Relaxed point defects in BiInS3 (P21/m)

Each is one defect in a periodic cell, named by the atoms that it adds and removes. Nearby atoms may have rearranged, and its site needn't be the most stable one. Unless it was free, the lattice is the bulk crystal's, which may come from another functional.

In in place of one S atom (Bi10In11S29, charge +1), loosely relaxed in r2SCAN+rVV10:
50
Lattice="-6.5329 7.7746 0.0755 6.8868 0 -9.8574 -6.1791 -3.8873 -9.7064" pbc="T T T"
S -3.088 0.93 -18.085
Bi 1.066 -3.014 -16.167
Bi -5.228 0.932 -16.084
S -1.169 0.985 -14.794
S -1.211 -2.965 -14.716
S 2.106 -1.052 -14.573
S -4.249 -0.952 -14.46
S -4.321 2.943 -14.522
Bi -0.131 3.057 -13.368
Bi -0.278 -0.92 -13.134
Bi -6.691 2.926 -13.081
S -5.653 -3.112 -11.261
S 4.157 -1.011 -11.322
S 0.877 4.776 -11.259
S -2.39 -1.013 -11.158
S 0.891 0.886 -11.199
S -2.384 2.844 -11.166
S -5.554 0.975 -11.081
S -8.873 2.881 -11.125
S -5.634 4.865 -11.131
In 5.212 0.908 -9.974
In -7.833 0.942 -9.757
In -1.284 0.954 -9.794
In 2.045 2.854 -9.758
In -1.359 4.805 -9.841
In 2.072 -1.01 -9.733
In -11.051 2.8 -9.651
In -7.828 4.817 -9.74
In -4.491 -0.973 -9.64
In -4.462 2.94 -9.615
S 3.124 0.942 -8.356
S -0.174 6.751 -8.374
S -6.713 -1.025 -8.315
S -0.137 2.857 -8.292
S -0.197 -1.019 -8.25
S -6.693 2.877 -8.23
S -10.016 4.806 -8.206
S -3.421 4.846 -8.246
S -3.392 0.839 -8.132
In -2.37 -1.221 -6.293
Bi -5.734 0.913 -6.308
Bi 1.053 0.964 -6.345
Bi -5.695 4.704 -6.083
S -1.44 4.861 -4.97
S -1.351 1.095 -4.945
S -4.63 2.78 -4.642
S -4.713 6.722 -4.612
Bi -0.455 3.013 -3.352
Bi -7.069 6.764 -3.359
S -2.691 2.891 -1.46

In in place of one S atom (Bi10In11S29, charge +3), loosely relaxed in r2SCAN+rVV10:
50
Lattice="-6.5329 7.7746 0.0755 6.8868 0 -9.8574 -6.1791 -3.8873 -9.7064" pbc="T T T"
S -3.034 0.987 -18.063
Bi 0.826 -2.946 -16.205
Bi -5.18 0.964 -16.102
S 2.226 -1.152 -14.699
S -1.081 0.923 -14.744
S -1.323 -2.934 -14.612
S -4.253 3.094 -14.632
S -4.297 -0.934 -14.459
Bi -0.233 -0.995 -13.104
Bi -0.117 2.831 -13.133
Bi -6.722 2.94 -13.01
S 4.128 -1.023 -11.27
S 0.843 1.121 -11.335
S 0.969 4.84 -11.287
S -5.61 -3.078 -11.235
S -2.321 -0.969 -11.172
S -5.573 0.962 -11.163
S -2.368 2.936 -11.157
S -8.828 2.951 -11.138
S -5.58 4.886 -11.078
In 5.196 0.953 -9.973
In -1.218 4.843 -9.897
In -7.821 0.968 -9.799
In -1.296 1.013 -9.779
In 2.084 2.94 -9.736
In -7.799 4.871 -9.698
In 2.113 -1.045 -9.638
In -4.458 -0.889 -9.627
In -11.031 2.85 -9.577
In -4.481 2.903 -9.619
S -6.699 -0.974 -8.351
S 3.094 0.974 -8.383
S -0.211 6.753 -8.385
S -0.149 -0.928 -8.329
S -0.138 2.962 -8.316
S -3.415 0.979 -8.213
S -6.7 2.891 -8.225
S -3.476 4.808 -8.091
S -10.002 4.859 -8.145
Bi -5.586 0.948 -6.315
Bi 0.963 0.996 -6.347
Bi -5.481 4.82 -6.341
In -9.12 4.858 -5.496
S -1.431 0.987 -4.99
S -1.406 4.935 -4.982
S -4.663 2.899 -4.692
S -4.691 6.774 -4.674
Bi -0.524 2.989 -3.433
Bi -6.998 6.898 -3.293
S -2.704 2.914 -1.466

In in place of one S atom (Bi10In11S29, charge +5), loosely relaxed in r2SCAN+rVV10:
50
Lattice="-6.5329 7.7746 0.0755 6.8868 0 -9.8574 -6.1791 -3.8873 -9.7064" pbc="T T T"
S -3.172 0.989 -18.001
Bi 0.908 -2.939 -16.186
Bi -5.337 0.885 -16.155
S -1.405 -2.909 -14.766
S -1.099 0.975 -14.803
S 2.004 -1.144 -14.464
S -4.379 -0.927 -14.507
S -4.501 3.014 -14.437
Bi -0.474 -0.958 -13.203
Bi 0.034 2.894 -13.154
Bi -6.986 2.925 -13.111
In -3.167 4.788 -13.141
S 3.957 -1.184 -11.422
S -2.49 3.016 -11.297
S 0.841 0.927 -11.155
S 0.898 4.858 -11.242
S -5.697 -2.907 -11.131
S -2.421 -1.049 -11.102
S -5.665 1.026 -11.101
S -8.903 3.008 -10.962
In 5.231 1.118 -9.854
In -1.298 4.843 -9.854
In -1.301 0.837 -9.763
In -7.905 0.984 -9.709
In 2.009 2.947 -9.715
In -4.573 -0.961 -9.612
In 2.107 -0.818 -9.623
In -4.457 2.696 -9.537
In -11.127 2.915 -9.506
In -8.115 4.85 -9.38
S -0.128 -1.106 -8.367
S -3.578 4.815 -8.373
S -0.363 6.812 -8.417
S 3.126 1.038 -8.328
S -0.24 2.968 -8.311
S -6.76 -0.877 -8.203
S -3.349 0.9 -8.205
S -6.658 2.886 -8.151
S -10.197 4.859 -8.033
Bi -5.605 1.001 -6.296
Bi 0.907 0.979 -6.303
Bi -5.411 4.849 -6.309
S -1.468 0.989 -4.981
S -1.584 4.925 -4.966
S -8.042 4.814 -4.802
S -4.582 2.896 -4.686
S -4.645 6.832 -4.655
Bi -0.602 2.946 -3.378
Bi -6.945 6.886 -3.307
S -2.76 2.938 -1.423

In in place of one S atom (Bi10In11S29, charge -1), loosely relaxed in r2SCAN+rVV10:
50
Lattice="-6.5329 7.7746 0.0755 6.8868 0 -9.8574 -6.1791 -3.8873 -9.7064" pbc="T T T"
S -3.073 0.968 -18.002
Bi 0.903 -2.94 -16.181
Bi -5.323 0.932 -16.094
S -1.038 0.949 -14.811
S -1.289 -2.868 -14.682
S 2.193 -1.068 -14.644
S -4.348 -0.945 -14.468
S -4.464 2.983 -14.504
Bi 0.002 3.136 -13.575
Bi -0.208 -0.913 -13.115
Bi -6.848 2.896 -13.05
S 4.16 -0.917 -11.37
S -2.336 2.874 -11.278
S -2.327 -0.991 -11.206
S -5.639 1.004 -11.189
S 0.913 0.96 -11.22
S -5.641 4.843 -11.186
S 0.958 4.906 -11.18
S -5.584 -2.834 -11.138
S -8.922 2.964 -11.055
In 5.218 0.985 -9.999
In -1.336 4.845 -9.951
In 2.043 -0.962 -9.757
In -1.277 0.978 -9.845
In -4.523 -0.979 -9.675
In -7.833 1.028 -9.706
In -4.436 2.935 -9.73
In 2.027 2.936 -9.721
In -7.803 4.874 -9.681
In -11.066 2.893 -9.532
S 3.14 0.985 -8.391
S -3.361 4.879 -8.373
S -0.248 6.807 -8.356
S -0.166 -0.996 -8.267
S -3.418 0.946 -8.332
S -0.174 2.907 -8.306
S -6.747 -0.919 -8.233
S -6.64 2.926 -8.241
S -9.979 4.852 -8.11
Bi -5.58 0.897 -6.361
Bi 0.973 0.915 -6.358
Bi -5.476 4.748 -6.084
In -9.049 4.761 -5.299
S -1.415 0.959 -5.049
S -1.514 4.844 -5.029
S -4.432 2.741 -4.681
S -4.608 6.814 -4.633
Bi -0.559 2.897 -3.401
Bi -7.114 6.702 -3.423
S -2.723 2.997 -1.413

In in place of one S atom (Bi10In11S29, charge -3), loosely relaxed in r2SCAN+rVV10:
50
Lattice="-6.5329 7.7746 0.0755 6.8868 0 -9.8574 -6.1791 -3.8873 -9.7064" pbc="T T T"
S -3.05 0.967 -18.002
Bi 1.332 -2.903 -16.093
Bi -5.286 0.938 -16.061
S -1.083 -2.881 -14.871
S -1.122 0.983 -14.794
S -4.322 -0.97 -14.451
S 2.238 -0.9 -14.491
S -4.412 2.88 -14.374
Bi -0.195 -0.886 -13.186
Bi -0.296 3.175 -13.206
Bi -6.853 2.907 -13.15
S -2.364 -0.969 -11.282
S 4.205 -0.929 -11.279
S -5.622 -2.871 -11.206
S 0.961 0.882 -11.195
S -5.637 1.014 -11.2
S -8.949 2.864 -11.15
S -2.33 2.855 -11.221
S -5.619 4.834 -11.209
S 0.936 4.81 -11.143
In 5.263 1.001 -9.918
In -1.28 0.94 -9.839
In -7.827 4.855 -9.839
In -1.321 4.858 -9.824
In -4.538 -0.996 -9.746
In 2.055 -0.967 -9.726
In -7.821 0.979 -9.72
In -4.466 2.925 -9.685
In 2.041 2.904 -9.706
In -11.039 2.882 -9.601
S -3.438 0.925 -8.352
S -0.195 -0.972 -8.334
S 3.146 0.987 -8.35
S -6.677 2.922 -8.31
S -0.162 2.897 -8.291
S -9.92 4.849 -8.33
S -3.371 4.868 -8.329
S -0.134 6.846 -8.285
S -6.7 -0.985 -8.225
Bi 0.916 0.914 -6.31
Bi -5.634 1.029 -6.208
Bi -5.8 4.841 -6.215
In -8.731 4.802 -5.337
S -1.482 1.073 -5.095
S -1.517 4.842 -5.069
S -4.66 2.901 -4.686
S -4.68 6.781 -4.672
Bi -7.268 6.599 -3.474
Bi -0.567 2.882 -3.418
S -2.71 2.952 -1.423

In in place of one S atom (Bi10In11S29, charge +2, atomic moments summing to 0.7 μB), loosely relaxed in r2SCAN+rVV10:
50
Lattice="-6.5329 7.7746 0.0755 6.8868 0 -9.8574 -6.1791 -3.8873 -9.7064" pbc="T T T"
S -3.082 0.933 -18.065
Bi 1.097 -3.011 -16.163
Bi -5.215 0.935 -16.058
S -1.171 0.962 -14.755
S -1.202 -2.95 -14.727
S 2.21 -1.045 -14.648
S -4.318 2.937 -14.492
S -4.269 -0.962 -14.426
Bi -0.158 2.975 -13.247
Bi -0.268 -0.962 -13.143
Bi -6.7 2.913 -13.101
S 4.169 -1.032 -11.294
S 0.848 0.988 -11.257
S -5.632 -3.093 -11.229
S -2.349 -0.995 -11.19
S 0.88 4.783 -11.248
S -5.57 0.946 -11.111
S -8.883 2.882 -11.119
S -2.395 2.874 -11.128
S -5.627 4.875 -11.131
In 5.216 0.911 -9.958
In 2.085 -1.016 -9.753
In -7.84 0.931 -9.759
In -1.3 0.971 -9.788
In -7.831 4.816 -9.764
In -1.331 4.815 -9.79
In -4.521 -1.008 -9.688
In 2.051 2.872 -9.735
In -11.043 2.801 -9.631
In -4.499 2.936 -9.632
S 3.095 0.928 -8.368
S -0.17 6.747 -8.354
S -6.718 -1.03 -8.302
S -0.197 -0.988 -8.278
S -6.695 2.878 -8.251
S -0.149 2.87 -8.283
S -9.987 4.842 -8.188
S -3.494 4.828 -8.194
S -3.403 0.79 -8.142
In -2.347 -1.166 -6.399
Bi -5.739 0.931 -6.304
Bi 1.06 0.981 -6.329
Bi -5.642 4.778 -6.152
S -1.381 1.018 -4.967
S -1.446 4.849 -4.971
S -4.685 2.829 -4.646
S -4.668 6.727 -4.623
Bi -0.498 2.98 -3.357
Bi -7.033 6.704 -3.37
S -2.704 2.881 -1.449

In in place of one S atom (Bi10In11S29, charge +4, atomic moments summing to 0.6 μB), loosely relaxed in r2SCAN+rVV10:
50
Lattice="-6.5329 7.7746 0.0755 6.8868 0 -9.8574 -6.1791 -3.8873 -9.7064" pbc="T T T"
S -3.159 1.001 -18.02
Bi 0.967 -2.932 -16.217
Bi -5.338 0.898 -16.128
S -1.325 -2.924 -14.751
S -1.108 0.917 -14.742
S 2.073 -1.053 -14.553
S -4.442 2.948 -14.553
S -4.378 -0.942 -14.478
Bi -0.338 -1.005 -13.168
Bi -0.019 2.887 -13.149
Bi -6.85 2.963 -13.082
In -3.35 4.808 -12.993
S 4.032 -1.091 -11.304
S 0.89 0.918 -11.172
S -2.452 2.972 -11.224
S 0.877 4.857 -11.226
S -5.683 -2.91 -11.139
S -2.391 -1.03 -11.143
S -5.639 0.999 -11.119
S -8.91 2.986 -11.059
In 5.21 1.067 -9.885
In -1.298 0.875 -9.782
In -1.303 4.839 -9.791
In -7.908 0.989 -9.749
In 2.001 2.951 -9.707
In -4.568 -0.976 -9.631
In 2.096 -0.802 -9.579
In -4.463 2.708 -9.539
In -11.113 2.908 -9.541
In -8.096 4.847 -9.483
S -0.161 -1.081 -8.372
S -0.322 6.808 -8.371
S 3.123 1.064 -8.294
S -6.695 2.937 -8.261
S -0.262 2.911 -8.331
S -3.603 4.826 -8.337
S -6.772 -0.89 -8.233
S -3.397 0.886 -8.208
S -10.16 4.847 -8.086
Bi -5.648 0.981 -6.305
Bi 0.891 0.991 -6.298
Bi -5.528 4.847 -6.305
S -1.487 0.994 -4.966
S -1.537 4.966 -4.926
S -4.635 2.914 -4.703
S -8.135 4.815 -4.725
S -4.691 6.804 -4.666
Bi -0.6 2.952 -3.367
Bi -6.99 6.872 -3.295
S -2.772 2.931 -1.424

In in place of one S atom (Bi10In11S29, charge -2, atomic moments summing to 0.6 μB), loosely relaxed in r2SCAN+rVV10:
50
Lattice="-6.5329 7.7746 0.0755 6.8868 0 -9.8574 -6.1791 -3.8873 -9.7064" pbc="T T T"
S -3.066 0.968 -18.02
Bi 1.125 -2.922 -16.154
Bi -5.296 0.935 -16.08
S -1.175 -2.881 -14.791
S -1.09 0.959 -14.804
S 2.205 -0.984 -14.558
S -4.341 -0.967 -14.463
S -4.422 2.93 -14.449
Bi -0.189 3.138 -13.384
Bi -0.201 -0.902 -13.154
Bi -6.831 2.896 -13.108
S 4.188 -0.921 -11.319
S -2.326 2.861 -11.251
S -5.608 -2.842 -11.178
S -2.354 -0.984 -11.239
S 0.946 0.915 -11.213
S -5.628 1.008 -11.188
S -5.627 4.835 -11.196
S 0.94 4.867 -11.169
S -8.927 2.915 -11.11
In 5.243 0.998 -9.948
In -1.335 4.848 -9.885
In -1.272 0.953 -9.844
In -7.815 4.863 -9.758
In -4.532 -0.989 -9.707
In 2.042 -0.968 -9.743
In -7.822 1.009 -9.714
In -4.453 2.929 -9.703
In 2.026 2.921 -9.722
In -11.057 2.89 -9.582
S 3.133 0.987 -8.37
S -0.19 -0.982 -8.304
S -3.428 0.934 -8.342
S -6.663 2.925 -8.268
S -0.174 2.908 -8.305
S -3.376 4.873 -8.349
S -0.198 6.824 -8.321
S -6.731 -0.956 -8.232
S -9.961 4.84 -8.238
Bi 0.942 0.912 -6.347
Bi -5.598 0.967 -6.274
Bi -5.682 4.794 -6.09
In -8.816 4.843 -5.323
S -1.509 4.843 -5.056
S -1.45 0.995 -5.042
S -4.549 2.799 -4.674
S -4.625 6.82 -4.661
Bi -0.564 2.89 -3.402
Bi -7.174 6.663 -3.441
S -2.719 2.977 -1.411
